Relaxed structures from a DFT study of these cases:
- MoO2Br2 adsorbed on amorphous Al2O3 with 7.2 OH per nm²
- the reaction O-H* + MoO2Br2 → O-MoO2Br* + HBr on amorphous Al2O3 with 7.2 OH per nm²
- the reaction O-H* + MoO2Br2 → O-MoOBr2(OH)* on amorphous Al2O3 with 7.2 OH per nm²
- the reaction MoO2Br2 → MoO2Br* + Br* on amorphous Al2O3 with 7.2 OH per nm²

They can include metastable forms and reference structures, such as a clean host or a free molecule. Learned potentials proposed many of the starting structures, and made any amorphous part.

A slab (Al36Br2H14MoO63), relaxed in r2SCAN+rVV10 with the first 52 atoms held:
116
Lattice="10.3634 0 0 -0.0736 10.699 0 0 0 30" pbc="T T F"
H 0.559 4.656 6
H 9.607 0.713 6.198
H 5.632 10.403 6.731
O 0.467 5.129 6.828
O 9.748 10.666 6.761
H 9.216 6.821 7.071
O 5.081 10.394 7.52
H 5.85 3.325 7.611
H 1.074 0.032 7.696
O 8.667 6.339 7.703
O 9.895 2.857 7.856
O 7.309 9.059 7.923
O 7.394 1.112 8.008
O 5.21 2.731 8.013
O 2.407 3.369 8.13
Al 9.449 4.684 8.081
Al 1.776 5.05 8.104
O 2.843 6.349 8.106
Al 8.641 10.293 8.097
O 1.708 0.529 8.281
Al 1.059 2.227 8.485
Al 5.694 1.061 8.626
O 7.882 4.029 8.639
O 9.609 8.793 8.656
Al 8.473 2.212 8.85
Al 5.698 9.097 8.78
Al 8.071 7.672 8.858
O 3.776 9.044 9.201
Al 3.864 3.176 9.336
O 0.419 4.942 9.326
O 9.387 0.712 9.424
Al 3.141 7.388 9.432
O 4.031 1.361 9.509
O 6.329 7.542 9.528
Al 2.936 10.63 9.5
O 5.972 10.427 9.972
Al 6.879 4.149 10.114
O 0.801 2.328 10.245
O 5.134 4.168 10.174
Al 10.305 8.272 10.16
O 1.593 7.613 10.329
O 9.011 7.104 10.36
O 7.605 2.534 10.503
O 2.728 4.054 10.619
Al 0.226 0.58 10.739
O 4.096 6.629 10.674
Al 0.954 4.024 10.782
O 1.936 10.629 10.955
O 7.274 5.504 11.122
Al 5.875 6.843 11.183
O 9.971 9.604 11.252
Al 4.009 4.947 11.604
Al 5.903 10.124 11.641
Al 8.889 5.946 11.696
O 10.046 4.556 11.945
Al 8.047 1.805 12.089
Al 1.982 7.261 12.085
O 9.773 1.314 12.236
O 6.377 8.444 12.186
O 4.399 10.524 12.491
O 6.917 0.544 12.569
O 2.466 5.64 12.573
O 5.233 5.972 12.621
O 0.256 7.422 12.666
Al 2.56 10.385 12.679
O 4.507 3.578 12.774
Al 10.088 9.131 12.898
O 2.745 8.516 13.06
O 2.313 1.437 13.245
O 7.656 3.102 13.211
O 8.595 5.936 13.507
O 0.901 10.198 13.531
Al 0.462 1.176 13.769
Al 3.479 2.58 13.815
Al 6.01 3.334 13.768
Al 9.651 4.383 13.784
Al 7.052 8.506 13.866
Al 5.31 0.222 14.049
O 8.804 8.629 13.966
O 0.24 2.916 14.322
Al 2.25 5.346 14.319
Al 5.11 6.139 14.324
O 5.071 1.911 14.476
O 0.528 5.509 14.531
Al 9.95 7.047 14.465
H 1.192 3.254 14.642
O 2.571 3.708 14.789
O 6.471 7.149 14.803
O 6.587 9.984 14.787
O 9.361 0.893 14.908
O 6.04 4.713 14.908
O 3.475 6.553 14.884
Al 2.833 8.336 14.936
O 3.835 10.009 14.886
Al 7.619 5.653 15.09
O 0.969 8.038 15.181
O 8.637 4.167 15.357
Al 9.09 2.504 15.695
Al 8.006 10.636 15.655
O 1.52 1.07 15.892
O 8.838 6.749 15.942
H 3.805 10.155 15.851
H 0.822 8.395 16.066
O 7.603 1.577 16.353
H 8.56 7.594 16.352
O 3.001 8.623 16.682
H 6.8 1.869 16.791
O 8.472 9.42 16.796
O 10.202 2.624 17.12
H 2.97 7.896 17.302
Mo 1.704 1.672 17.486
H 10.192 3.481 17.567
H 8.921 9.655 17.609
Br 4.121 1.28 17.786
O 1.059 0.542 18.538
Br 2.045 3.956 18.512

A slab (Al36Br2H14MoO63), relaxed in r2SCAN+rVV10 with the first 52 atoms held:
116
Lattice="10.3634 0 0 -0.0736 10.699 0 0 0 30" pbc="T T F"
H 0.559 4.656 6
H 9.607 0.713 6.198
H 5.632 10.403 6.731
O 0.467 5.129 6.828
O 9.748 10.666 6.761
H 9.216 6.821 7.071
O 5.081 10.394 7.52
H 5.85 3.325 7.611
H 1.074 0.032 7.696
O 8.667 6.339 7.703
O 9.895 2.857 7.856
O 7.309 9.059 7.923
O 7.394 1.112 8.008
O 5.21 2.731 8.013
O 2.407 3.369 8.13
Al 9.449 4.684 8.081
Al 1.776 5.05 8.104
O 2.843 6.349 8.106
Al 8.641 10.293 8.097
O 1.708 0.529 8.281
Al 1.059 2.227 8.485
Al 5.694 1.061 8.626
O 7.882 4.029 8.639
O 9.609 8.793 8.656
Al 8.473 2.212 8.85
Al 5.698 9.097 8.78
Al 8.071 7.672 8.858
O 3.776 9.044 9.201
Al 3.864 3.176 9.336
O 0.419 4.942 9.326
O 9.387 0.712 9.424
Al 3.141 7.388 9.432
O 4.031 1.361 9.509
O 6.329 7.542 9.528
Al 2.936 10.63 9.5
O 5.972 10.427 9.972
Al 6.879 4.149 10.114
O 0.801 2.328 10.245
O 5.134 4.168 10.174
Al 10.305 8.272 10.16
O 1.593 7.613 10.329
O 9.011 7.104 10.36
O 7.605 2.534 10.503
O 2.728 4.054 10.619
Al 0.226 0.58 10.739
O 4.096 6.629 10.674
Al 0.954 4.024 10.782
O 1.936 10.629 10.955
O 7.274 5.504 11.122
Al 5.875 6.843 11.183
O 9.971 9.604 11.252
Al 4.009 4.947 11.604
Al 5.903 10.124 11.642
Al 8.889 5.946 11.696
O 10.045 4.556 11.945
Al 8.048 1.805 12.09
Al 1.982 7.261 12.085
O 9.773 1.313 12.237
O 6.377 8.444 12.186
O 4.398 10.523 12.493
O 6.917 0.545 12.569
O 2.466 5.64 12.572
O 5.233 5.971 12.62
O 0.256 7.423 12.665
Al 2.559 10.384 12.679
O 4.507 3.577 12.774
Al 10.088 9.131 12.898
O 2.745 8.516 13.06
O 2.314 1.436 13.246
O 7.657 3.102 13.212
O 8.594 5.936 13.506
O 0.901 10.198 13.531
Al 0.463 1.176 13.771
Al 3.479 2.58 13.816
Al 6.01 3.333 13.768
Al 9.649 4.383 13.783
Al 7.052 8.506 13.865
O 8.803 8.629 13.965
Al 5.309 0.22 14.052
O 0.239 2.917 14.322
Al 2.25 5.345 14.318
Al 5.11 6.139 14.324
O 5.071 1.911 14.478
O 0.528 5.509 14.529
Al 9.95 7.047 14.464
H 1.19 3.254 14.643
O 2.572 3.708 14.789
O 6.471 7.149 14.802
O 6.587 9.983 14.788
O 9.36 0.894 14.906
O 6.04 4.713 14.907
O 3.475 6.553 14.881
Al 2.832 8.335 14.938
O 3.836 10.005 14.891
Al 7.619 5.653 15.09
O 0.968 8.038 15.179
O 8.636 4.167 15.357
Al 9.088 2.504 15.694
Al 8.007 10.635 15.655
O 1.515 1.07 15.889
O 8.838 6.75 15.941
H 3.808 10.151 15.856
H 0.825 8.383 16.07
O 7.601 1.577 16.352
H 8.563 7.595 16.353
O 2.993 8.612 16.686
H 6.799 1.868 16.793
O 8.475 9.422 16.797
O 10.198 2.618 17.121
H 2.973 7.88 17.301
Mo 1.696 1.663 17.487
H 10.184 3.47 17.577
H 8.94 9.658 17.602
Br 4.112 1.264 17.791
O 1.047 0.528 18.532
Br 2.038 3.94 18.528

A slab (Al36Br2H14MoO63), relaxed in r2SCAN+rVV10 with the first 52 atoms held:
116
Lattice="10.3634 0 0 -0.0736 10.699 0 0 0 30" pbc="T T F"
H 0.559 4.656 6
H 9.607 0.713 6.198
H 5.632 10.403 6.731
O 0.467 5.129 6.828
O 9.748 10.666 6.761
H 9.216 6.821 7.071
O 5.081 10.394 7.52
H 5.85 3.325 7.611
H 1.074 0.032 7.696
O 8.667 6.339 7.703
O 9.895 2.857 7.856
O 7.309 9.059 7.923
O 7.394 1.112 8.008
O 5.21 2.731 8.013
O 2.407 3.369 8.13
Al 9.449 4.684 8.081
Al 1.776 5.05 8.104
O 2.843 6.349 8.106
Al 8.641 10.293 8.097
O 1.708 0.529 8.281
Al 1.059 2.227 8.485
Al 5.694 1.061 8.626
O 7.882 4.029 8.639
O 9.609 8.793 8.656
Al 8.473 2.212 8.85
Al 5.698 9.097 8.78
Al 8.071 7.672 8.858
O 3.776 9.044 9.201
Al 3.864 3.176 9.336
O 0.419 4.942 9.326
O 9.387 0.712 9.424
Al 3.141 7.388 9.432
O 4.031 1.361 9.509
O 6.329 7.542 9.528
Al 2.936 10.63 9.5
O 5.972 10.427 9.972
Al 6.879 4.149 10.114
O 0.801 2.328 10.245
O 5.134 4.168 10.174
Al 10.305 8.272 10.16
O 1.593 7.613 10.329
O 9.011 7.104 10.36
O 7.605 2.534 10.503
O 2.728 4.054 10.619
Al 0.226 0.58 10.739
O 4.096 6.629 10.674
Al 0.954 4.024 10.782
O 1.936 10.629 10.955
O 7.274 5.504 11.122
Al 5.875 6.843 11.183
O 9.971 9.604 11.252
Al 4.009 4.947 11.604
Al 5.903 10.12 11.639
Al 8.886 5.948 11.69
O 10.031 4.556 11.923
Al 8.031 1.812 12.085
Al 2 7.246 12.089
O 9.751 1.301 12.231
O 6.388 8.454 12.2
O 4.407 10.541 12.486
O 6.902 0.553 12.576
O 2.48 5.625 12.611
O 5.244 5.97 12.614
O 0.275 7.417 12.66
Al 2.577 10.392 12.676
O 4.486 3.591 12.801
Al 10.119 9.123 12.896
O 2.757 8.524 13.044
O 2.308 1.46 13.229
O 7.647 3.129 13.177
O 8.594 5.945 13.497
O 0.919 10.208 13.536
Al 0.455 1.181 13.726
Al 3.493 2.561 13.841
Al 6.014 3.356 13.772
Al 9.615 4.375 13.753
Al 7.087 8.531 13.882
Al 5.369 0.238 14.032
O 8.838 8.629 13.966
O 0.25 2.925 14.23
Al 5.137 6.162 14.316
Al 2.26 5.369 14.384
O 5.097 1.917 14.473
O 0.524 5.48 14.498
Al 9.971 7.032 14.456
H 1.137 3.265 14.574
O 6.495 7.168 14.803
O 6.658 10.029 14.803
O 2.618 3.707 14.892
O 6.051 4.733 14.907
O 3.511 6.581 14.866
Al 2.865 8.348 14.922
O 3.89 10.012 14.868
O 9.469 0.92 14.981
Al 7.635 5.655 15.094
O 1.008 8.005 15.165
O 8.636 4.149 15.326
Al 8.082 10.666 15.697
Al 9.212 2.543 15.789
H 3.818 10.157 15.829
O 8.863 6.741 15.936
O 2.011 1.389 15.99
H 0.91 8.257 16.094
H 8.594 7.588 16.349
O 7.736 1.595 16.459
O 3.009 8.639 16.669
O 8.504 9.4 16.801
H 6.942 1.905 16.902
O 0.083 2.885 17.021
Mo 2.389 2.676 17.058
O 4.072 2.7 17.12
H 3.058 7.895 17.27
H 10.275 3.722 17.471
Br 2.048 5.17 17.625
H 8.948 9.601 17.626
Br 2.02 1.754 19.273

A slab (Al36Br2H14MoO63), relaxed in r2SCAN+rVV10 with the first 52 atoms held:
116
Lattice="10.3634 0 0 -0.0736 10.699 0 0 0 30" pbc="T T F"
H 0.559 4.656 6
H 9.607 0.713 6.198
H 5.632 10.403 6.731
O 0.467 5.129 6.828
O 9.748 10.666 6.761
H 9.216 6.821 7.071
O 5.081 10.394 7.52
H 5.85 3.325 7.611
H 1.074 0.032 7.696
O 8.667 6.339 7.703
O 9.895 2.857 7.856
O 7.309 9.059 7.923
O 7.394 1.112 8.008
O 5.21 2.731 8.013
O 2.407 3.369 8.13
Al 9.449 4.684 8.081
Al 1.776 5.05 8.104
O 2.843 6.349 8.106
Al 8.641 10.293 8.097
O 1.708 0.529 8.281
Al 1.059 2.227 8.485
Al 5.694 1.061 8.626
O 7.882 4.029 8.639
O 9.609 8.793 8.656
Al 8.473 2.212 8.85
Al 5.698 9.097 8.78
Al 8.071 7.672 8.858
O 3.776 9.044 9.201
Al 3.864 3.176 9.336
O 0.419 4.942 9.326
O 9.387 0.712 9.424
Al 3.141 7.388 9.432
O 4.031 1.361 9.509
O 6.329 7.542 9.528
Al 2.936 10.63 9.5
O 5.972 10.427 9.972
Al 6.879 4.149 10.114
O 0.801 2.328 10.245
O 5.134 4.168 10.174
Al 10.305 8.272 10.16
O 1.593 7.613 10.329
O 9.011 7.104 10.36
O 7.605 2.534 10.503
O 2.728 4.054 10.619
Al 0.226 0.58 10.739
O 4.096 6.629 10.674
Al 0.954 4.024 10.782
O 1.936 10.629 10.955
O 7.274 5.504 11.122
Al 5.875 6.843 11.183
O 9.971 9.604 11.252
Al 4.009 4.947 11.604
Al 5.897 10.122 11.641
Al 8.887 5.948 11.683
O 10.016 4.54 11.904
Al 8.037 1.806 12.075
Al 2.01 7.222 12.099
O 9.755 1.299 12.227
O 6.391 8.464 12.212
O 4.41 10.548 12.505
O 6.903 0.556 12.575
O 5.25 5.968 12.604
O 0.273 7.401 12.639
O 2.496 5.622 12.661
Al 2.58 10.377 12.67
O 4.518 3.561 12.772
Al 10.125 9.103 12.889
O 2.759 8.525 13.04
O 7.682 3.129 13.168
O 2.327 1.419 13.295
O 8.581 5.938 13.481
O 0.915 10.194 13.532
Al 0.457 1.171 13.708
Al 9.592 4.343 13.719
Al 3.52 2.559 13.839
Al 6.036 3.351 13.754
Al 7.103 8.546 13.895
Al 5.404 0.237 14.046
O 8.854 8.607 13.965
O 0.266 2.91 14.237
Al 5.15 6.17 14.301
Al 9.969 7.007 14.429
O 5.126 1.916 14.485
H 1.191 3.253 14.538
O 0.487 5.449 14.458
Al 2.241 5.376 14.501
O 2.61 3.676 14.84
O 6.506 7.177 14.804
O 6.721 10.06 14.825
O 6.07 4.74 14.864
O 3.547 6.595 14.875
Al 2.889 8.331 14.916
O 4.001 9.924 14.901
O 9.516 0.924 15.005
Al 7.637 5.655 15.074
O 1.026 7.956 15.137
O 8.62 4.135 15.309
Al 8.137 10.676 15.743
Al 9.293 2.567 15.782
O 8.879 6.713 15.935
H 3.979 10.015 15.872
H 0.95 8.173 16.077
H 8.615 7.562 16.348
O 7.882 1.606 16.564
O 1.992 5.275 16.709
O 2.96 8.615 16.678
Br 2.09 1.17 16.833
O 8.554 9.387 16.818
H 7.116 1.935 17.044
O 0.098 3.337 16.959
H 10.116 4.246 16.962
Mo 2.201 3.67 17.344
H 3.031 7.852 17.253
Br 4.657 3.557 17.558
H 9.057 9.567 17.614
O 1.882 3.795 18.975

A slab (Al36Br2H14MoO63), relaxed in r2SCAN+rVV10 with the first 52 atoms held:
116
Lattice="10.3634 0 0 -0.0736 10.699 0 0 0 30" pbc="T T F"
H 0.559 4.656 6
H 9.607 0.713 6.198
H 5.632 10.403 6.731
O 0.467 5.129 6.828
O 9.748 10.666 6.761
H 9.216 6.821 7.071
O 5.081 10.394 7.52
H 5.85 3.325 7.611
H 1.074 0.032 7.696
O 8.667 6.339 7.703
O 9.895 2.857 7.856
O 7.309 9.059 7.923
O 7.394 1.112 8.008
O 5.21 2.731 8.013
O 2.407 3.369 8.13
Al 9.449 4.684 8.081
Al 1.776 5.05 8.104
O 2.843 6.349 8.106
Al 8.641 10.293 8.097
O 1.708 0.529 8.281
Al 1.059 2.227 8.485
Al 5.694 1.061 8.626
O 7.882 4.029 8.639
O 9.609 8.793 8.656
Al 8.473 2.212 8.85
Al 5.698 9.097 8.78
Al 8.071 7.672 8.858
O 3.776 9.044 9.201
Al 3.864 3.176 9.336
O 0.419 4.942 9.326
O 9.387 0.712 9.424
Al 3.141 7.388 9.432
O 4.031 1.361 9.509
O 6.329 7.542 9.528
Al 2.936 10.63 9.5
O 5.972 10.427 9.972
Al 6.879 4.149 10.114
O 0.801 2.328 10.245
O 5.134 4.168 10.174
Al 10.305 8.272 10.16
O 1.593 7.613 10.329
O 9.011 7.104 10.36
O 7.605 2.534 10.503
O 2.728 4.054 10.619
Al 0.226 0.58 10.739
O 4.096 6.629 10.674
Al 0.954 4.024 10.782
O 1.936 10.629 10.955
O 7.274 5.504 11.122
Al 5.875 6.843 11.183
O 9.971 9.604 11.252
Al 4.009 4.947 11.604
Al 5.899 10.129 11.645
Al 8.89 5.941 11.698
O 10.045 4.55 11.947
Al 8.042 1.812 12.091
Al 1.983 7.266 12.084
O 9.767 1.316 12.234
O 6.373 8.447 12.187
O 4.394 10.525 12.503
O 6.908 0.556 12.57
O 2.469 5.647 12.567
O 5.231 5.972 12.622
O 0.257 7.421 12.664
Al 2.554 10.389 12.676
O 4.524 3.568 12.761
Al 10.087 9.129 12.898
O 2.74 8.523 13.063
O 2.307 1.44 13.229
O 7.661 3.114 13.208
O 8.593 5.926 13.51
O 0.895 10.204 13.533
Al 0.449 1.182 13.76
Al 3.481 2.579 13.792
Al 6.015 3.328 13.775
Al 9.641 4.364 13.791
Al 7.05 8.503 13.867
O 8.802 8.62 13.959
Al 5.308 0.221 14.06
O 0.248 2.912 14.338
Al 2.247 5.351 14.309
Al 5.112 6.137 14.326
O 5.06 1.911 14.491
O 0.525 5.503 14.527
Al 9.946 7.038 14.459
H 1.205 3.256 14.638
O 2.582 3.715 14.752
O 6.472 7.145 14.806
O 6.591 9.984 14.782
O 9.371 0.894 14.922
O 6.039 4.71 14.912
O 3.475 6.557 14.884
Al 2.829 8.336 14.938
O 3.849 9.998 14.913
Al 7.623 5.642 15.097
O 0.965 8.034 15.175
O 8.64 4.152 15.372
Al 8.01 10.634 15.654
Al 9.127 2.498 15.756
O 1.605 1.075 15.853
O 8.839 6.746 15.942
H 3.819 10.125 15.879
H 0.836 8.342 16.082
H 8.557 7.597 16.343
O 7.608 1.566 16.362
O 2.964 8.615 16.694
O 8.445 9.398 16.787
H 6.858 1.838 16.894
O 10.205 2.552 17.188
H 2.988 7.878 17.303
Mo 1.847 1.533 17.47
H 10.199 3.402 17.641
H 8.971 9.637 17.555
O 3.432 1.034 17.75
Br 2.355 3.852 18.182
Br 0.681 0.018 18.968

A slab (Al36BrH13MoO63), relaxed in r2SCAN+rVV10 with the first 52 atoms held:
114
Lattice="10.3634 0 0 -0.0736 10.699 0 0 0 30" pbc="T T F"
H 0.559 4.656 6
H 9.607 0.713 6.198
H 5.632 10.403 6.731
O 0.467 5.129 6.828
O 9.748 10.666 6.761
H 9.216 6.821 7.071
O 5.081 10.394 7.52
H 5.85 3.325 7.611
H 1.074 0.032 7.696
O 8.667 6.339 7.703
O 9.895 2.857 7.856
O 7.309 9.059 7.923
O 7.394 1.112 8.008
O 5.21 2.731 8.013
O 2.407 3.369 8.13
Al 9.449 4.684 8.081
Al 1.776 5.05 8.104
O 2.843 6.349 8.106
Al 8.641 10.293 8.097
O 1.708 0.529 8.281
Al 1.059 2.227 8.485
Al 5.694 1.061 8.626
O 7.882 4.029 8.639
O 9.609 8.793 8.656
Al 8.473 2.212 8.85
Al 5.698 9.097 8.78
Al 8.071 7.672 8.858
O 3.776 9.044 9.201
Al 3.864 3.176 9.336
O 0.419 4.942 9.326
O 9.387 0.712 9.424
Al 3.141 7.388 9.432
O 4.031 1.361 9.509
O 6.329 7.542 9.528
Al 2.936 10.63 9.5
O 5.972 10.427 9.972
Al 6.879 4.149 10.114
O 0.801 2.328 10.245
O 5.134 4.168 10.174
Al 10.305 8.272 10.16
O 1.593 7.613 10.329
O 9.011 7.104 10.36
O 7.605 2.534 10.503
O 2.728 4.054 10.619
Al 0.226 0.58 10.739
O 4.096 6.629 10.674
Al 0.954 4.024 10.782
O 1.936 10.629 10.955
O 7.274 5.504 11.122
Al 5.875 6.843 11.183
O 9.971 9.604 11.252
Al 4.009 4.947 11.604
Al 5.897 10.113 11.631
Al 8.892 5.933 11.708
O 10.072 4.561 11.968
Al 8.002 1.815 12.092
Al 1.983 7.279 12.076
O 9.723 1.319 12.199
O 6.367 8.442 12.182
O 4.391 10.552 12.437
O 6.883 0.543 12.584
O 2.465 5.651 12.563
O 5.235 5.969 12.621
O 0.276 7.444 12.689
Al 2.566 10.408 12.723
O 4.467 3.61 12.818
Al 10.096 9.153 12.905
O 2.75 8.518 13.055
O 2.257 1.498 13.227
O 7.59 3.095 13.207
O 8.623 5.932 13.52
O 0.891 10.249 13.536
Al 0.382 1.235 13.698
Al 3.47 2.558 13.804
Al 5.986 3.352 13.804
Al 9.713 4.383 13.844
Al 7.05 8.512 13.86
O 8.799 8.638 13.95
Al 5.309 0.249 13.997
Al 2.252 5.424 14.295
Al 5.126 6.158 14.324
O 0.161 2.883 14.383
O 5.034 1.919 14.491
Al 9.949 7.078 14.482
O 0.556 5.547 14.574
O 3.655 10.163 14.733
O 2.577 3.747 14.818
O 6.487 7.151 14.794
O 6.524 9.972 14.772
O 9.376 0.81 14.915
H 1.649 3.364 14.914
O 6.025 4.728 14.935
O 3.487 6.571 14.878
Al 2.839 8.386 14.929
Al 7.637 5.652 15.104
O 0.98 8.084 15.211
O 8.635 4.176 15.379
H 3.368 10.579 15.567
Al 7.96 10.628 15.644
Al 9.135 2.495 15.654
O 8.835 6.783 15.944
H 0.803 8.495 16.069
O 2.219 1.189 16.269
O 7.574 1.601 16.252
H 8.522 7.629 16.338
O 3.153 8.687 16.632
H 6.865 1.904 16.819
O 8.317 9.393 16.8
O 10.149 2.337 17.16
H 3.01 7.989 17.27
H 9.052 9.57 17.399
Mo 1.119 1.223 17.582
O 0.434 10.349 17.808
Br 2.252 1.965 19.572

A slab (Al36H14O61), relaxed in r2SCAN+rVV10 with the first 52 atoms held:
111
Lattice="10.3634 0 0 -0.0736 10.699 0 0 0 30" pbc="T T F"
H 0.559 4.656 6
H 9.607 0.713 6.199
H 5.632 10.403 6.731
O 0.467 5.129 6.829
O 9.748 10.666 6.761
H 9.216 6.821 7.071
O 5.081 10.394 7.52
H 5.85 3.325 7.611
H 1.074 0.032 7.696
O 8.667 6.339 7.703
O 9.895 2.857 7.856
O 7.309 9.059 7.923
O 7.394 1.112 8.008
O 5.21 2.731 8.013
O 2.407 3.369 8.13
Al 9.449 4.684 8.081
Al 1.776 5.05 8.104
O 2.843 6.349 8.106
Al 8.641 10.293 8.097
O 1.708 0.529 8.281
Al 1.059 2.227 8.485
Al 5.694 1.061 8.626
O 7.882 4.029 8.639
O 9.609 8.793 8.656
Al 8.473 2.212 8.85
Al 5.698 9.097 8.78
Al 8.071 7.672 8.858
O 3.776 9.044 9.201
Al 3.864 3.176 9.336
O 0.419 4.942 9.326
O 9.387 0.712 9.424
Al 3.141 7.388 9.432
O 4.031 1.361 9.509
O 6.329 7.542 9.528
Al 2.936 10.63 9.5
O 5.972 10.427 9.972
Al 6.879 4.149 10.114
O 0.801 2.328 10.245
O 5.134 4.168 10.174
Al 10.305 8.272 10.16
O 1.593 7.613 10.329
O 9.011 7.104 10.36
O 7.605 2.534 10.503
O 2.728 4.054 10.619
Al 0.226 0.58 10.739
O 4.096 6.629 10.674
Al 0.954 4.024 10.781
O 1.936 10.629 10.955
O 7.274 5.504 11.122
Al 5.875 6.843 11.183
O 9.971 9.604 11.252
Al 4.009 4.947 11.604
Al 5.886 10.122 11.642
Al 8.893 5.934 11.701
O 10.054 4.546 11.953
Al 8.014 1.817 12.089
Al 1.986 7.266 12.083
O 9.743 1.33 12.209
O 6.371 8.449 12.192
O 4.387 10.533 12.5
O 6.888 0.553 12.577
O 2.475 5.649 12.568
O 5.234 5.972 12.622
O 0.262 7.417 12.659
Al 2.552 10.396 12.689
O 4.511 3.569 12.769
Al 10.095 9.121 12.897
O 2.73 8.533 13.064
O 7.629 3.125 13.178
O 2.306 1.427 13.322
O 8.61 5.925 13.511
O 0.876 10.226 13.533
Al 0.396 1.206 13.709
Al 3.492 2.587 13.832
Al 6.009 3.334 13.782
Al 9.672 4.359 13.809
Al 7.061 8.505 13.873
Al 5.347 0.234 14.042
O 8.813 8.617 13.963
O 0.303 2.915 14.342
Al 2.266 5.353 14.311
Al 5.125 6.143 14.326
O 5.071 1.911 14.496
O 0.546 5.512 14.533
Al 9.952 7.035 14.461
H 1.248 3.25 14.658
O 2.621 3.737 14.799
O 6.487 7.145 14.806
O 6.622 9.991 14.788
O 9.395 0.923 14.917
O 6.042 4.715 14.918
O 3.487 6.569 14.879
Al 2.841 8.336 14.936
O 3.889 9.986 14.904
Al 7.638 5.624 15.094
O 0.972 8.045 15.172
O 8.652 4.132 15.341
Al 8.049 10.648 15.654
Al 9.171 2.509 15.864
O 8.85 6.733 15.942
H 3.892 10.063 15.875
H 0.791 8.436 16.035
O 7.616 1.551 16.373
H 8.571 7.577 16.352
O 3.004 8.632 16.687
O 8.516 9.411 16.781
H 7.021 1.76 17.093
O 10.122 2.465 17.29
H 2.932 7.905 17.304
H 0.328 3.194 17.529
H 8.95 9.667 17.596

A slab (Al36Br2H14MoO63), relaxed in r2SCAN+rVV10 with the first 52 atoms held:
116
Lattice="10.3634 0 0 -0.0736 10.699 0 0 0 30" pbc="T T F"
H 0.559 4.656 6
H 9.607 0.713 6.198
H 5.632 10.403 6.731
O 0.467 5.129 6.828
O 9.748 10.666 6.761
H 9.216 6.821 7.071
O 5.081 10.394 7.52
H 5.85 3.325 7.611
H 1.074 0.032 7.696
O 8.667 6.339 7.703
O 9.895 2.857 7.856
O 7.309 9.059 7.923
O 7.394 1.112 8.008
O 5.21 2.731 8.013
O 2.407 3.369 8.13
Al 9.449 4.684 8.081
Al 1.776 5.05 8.104
O 2.843 6.349 8.106
Al 8.641 10.293 8.097
O 1.708 0.529 8.281
Al 1.059 2.227 8.485
Al 5.694 1.061 8.626
O 7.882 4.029 8.639
O 9.609 8.793 8.656
Al 8.473 2.212 8.85
Al 5.698 9.097 8.78
Al 8.071 7.672 8.858
O 3.776 9.044 9.201
Al 3.864 3.176 9.336
O 0.419 4.942 9.326
O 9.387 0.712 9.424
Al 3.141 7.388 9.432
O 4.031 1.361 9.509
O 6.329 7.542 9.528
Al 2.936 10.63 9.5
O 5.972 10.427 9.972
Al 6.879 4.149 10.114
O 0.801 2.328 10.245
O 5.134 4.168 10.174
Al 10.305 8.272 10.16
O 1.593 7.613 10.329
O 9.011 7.104 10.36
O 7.605 2.534 10.503
O 2.728 4.054 10.619
Al 0.226 0.58 10.739
O 4.096 6.629 10.674
Al 0.954 4.024 10.782
O 1.936 10.629 10.955
O 7.274 5.504 11.122
Al 5.875 6.843 11.183
O 9.971 9.604 11.252
Al 4.009 4.947 11.604
Al 5.919 10.096 11.627
Al 8.886 5.947 11.702
O 10.048 4.565 11.938
Al 8.006 1.803 12.095
Al 1.983 7.26 12.065
O 6.383 8.442 12.201
O 9.719 1.265 12.273
O 4.395 10.562 12.38
O 2.446 5.626 12.548
O 6.889 0.524 12.613
O 5.241 5.961 12.615
O 0.283 7.434 12.68
Al 2.592 10.369 12.731
O 4.466 3.614 12.806
Al 10.099 9.145 12.9
O 2.77 8.494 13.026
O 7.605 3.117 13.176
O 2.284 1.505 13.259
O 8.601 5.933 13.508
O 0.906 10.234 13.522
Al 0.506 1.244 13.719
Al 3.494 2.577 13.814
Al 5.999 3.38 13.765
Al 9.641 4.388 13.793
Al 5.279 0.26 13.945
Al 7.073 8.547 13.9
O 8.818 8.615 13.937
O 0.048 2.879 14.282
Al 2.228 5.426 14.286
Al 5.133 6.164 14.319
O 5.062 1.933 14.464
O 0.526 5.509 14.548
Al 9.959 7.073 14.478
O 3.59 10.193 14.639
O 2.586 3.749 14.836
O 3.488 6.544 14.826
O 6.494 7.158 14.802
O 6.362 9.923 14.818
O 6.031 4.729 14.92
Al 2.859 8.353 14.907
H 1.686 3.381 15.003
Al 7.633 5.669 15.111
O 1.027 8.027 15.201
O 8.612 4.186 15.389
H 3.269 10.655 15.445
O 10.144 0.883 15.517
Al 9.225 2.552 15.684
O 8.848 6.781 15.942
O 7.682 1.563 16.028
H 0.918 8.31 16.127
H 6.943 2.122 16.311
H 8.509 7.623 16.324
Al 7.061 10.519 16.344
O 2.411 0.946 16.424
O 3.164 8.497 16.605
O 8.173 9.316 16.827
H 3.777 9.102 17.023
Mo 0.86 0.738 17.103
O 10.112 2.54 17.241
H 9.023 9.461 17.262
O 0.494 9.791 17.43
Br 5.435 0.286 17.819
H 10.147 3.103 18.017
Br 1.293 1.407 19.45
